Bi2YS4I (C2/m)

Bi2YS4I was derived from Bi2InS4I (C2/m; itself a constructed crystal) by replacing In by Y.

Method
Structure relaxed by PBEsol in the program GPAW. Also run on that structure: the hybrid HSE06 (VASP). Relaxed separately: the machine-learned potential PET-MAD-S 1.6 and r2SCAN (VASP).

Computing times, on virtual CPUs of a shared Intel Xeon server
Method | k-points | One run
PBEsol (GPAW) | 7×7×3 | 2.3 min on 6 CPUs
r2SCAN (VASP) | 7×7×3 | not given
HLE17 (VASP) | 7×7×3 | not given
RS-DDH (VASP) | 4×4×2 | not given
HSE06 (VASP) | 4×4×2 | not given
PET-MAD-S 1.6 | n/a | under 1 s on 1 CPU
One run is the wall time to compute the 8-atom cell from scratch, at fixed geometry with those k-points, plus any analysis of its bands, orbitals and charges, which differs between methods. One run of RS-DDH (VASP) leaves out the run for its permittivity.

Spin-orbit coupling is left out of the properties listed below, though the crystal holds Bi and I. The formation energy's elemental references include the I2 molecule and the S8 molecule.

Structure
The crystal is monoclinic (C2/m). Its primitive cell in POSCAR format:
Bi2YS4I
1.0
-1.9869 -6.4614 0.4309
1.9869 -6.4614 0.4309
0 3.8453 7.6158
S Y I Bi
4 1 1 2
Direct
0.1616 0.1616 0.3232
0.8384 0.8384 0.6768
0.3737 0.3737 0.0562
0.6263 0.6263 0.9438
0 0 0
0.5 0.5 0.5
0.2189 0.2189 0.7338
0.7811 0.7811 0.2662

Y has 6 S at 2.73 Å; Bi has 2 I at 3.40 and 3 S at 2.68 to 2.70 Å.

Properties
Property | Method and value
Band gap (eV) | PBEsol gives 1.28, HSE06 gives 2.02, r2SCAN gives 1.74
Formation energy (eV/atom) | PBEsol gives −0.986, PET-MAD-S 1.6 gives −1.105, r2SCAN gives −1.079
Volume per atom (Å³) | PBEsol gives 25.27, PET-MAD-S 1.6 gives 27.72, r2SCAN gives 27.82
Bulk modulus (GPa) | PET-MAD-S 1.6 gives 28
Harmonic-mean electron mass (m_e) | PBEsol gives 0.183

In PBEsol the valence edge is mainly I p and S p; the conduction edge is mainly Bi p.

Stability
At 0 K, PET-MAD-S 1.6 finds no imaginary vibration in a supercell of 32 atoms.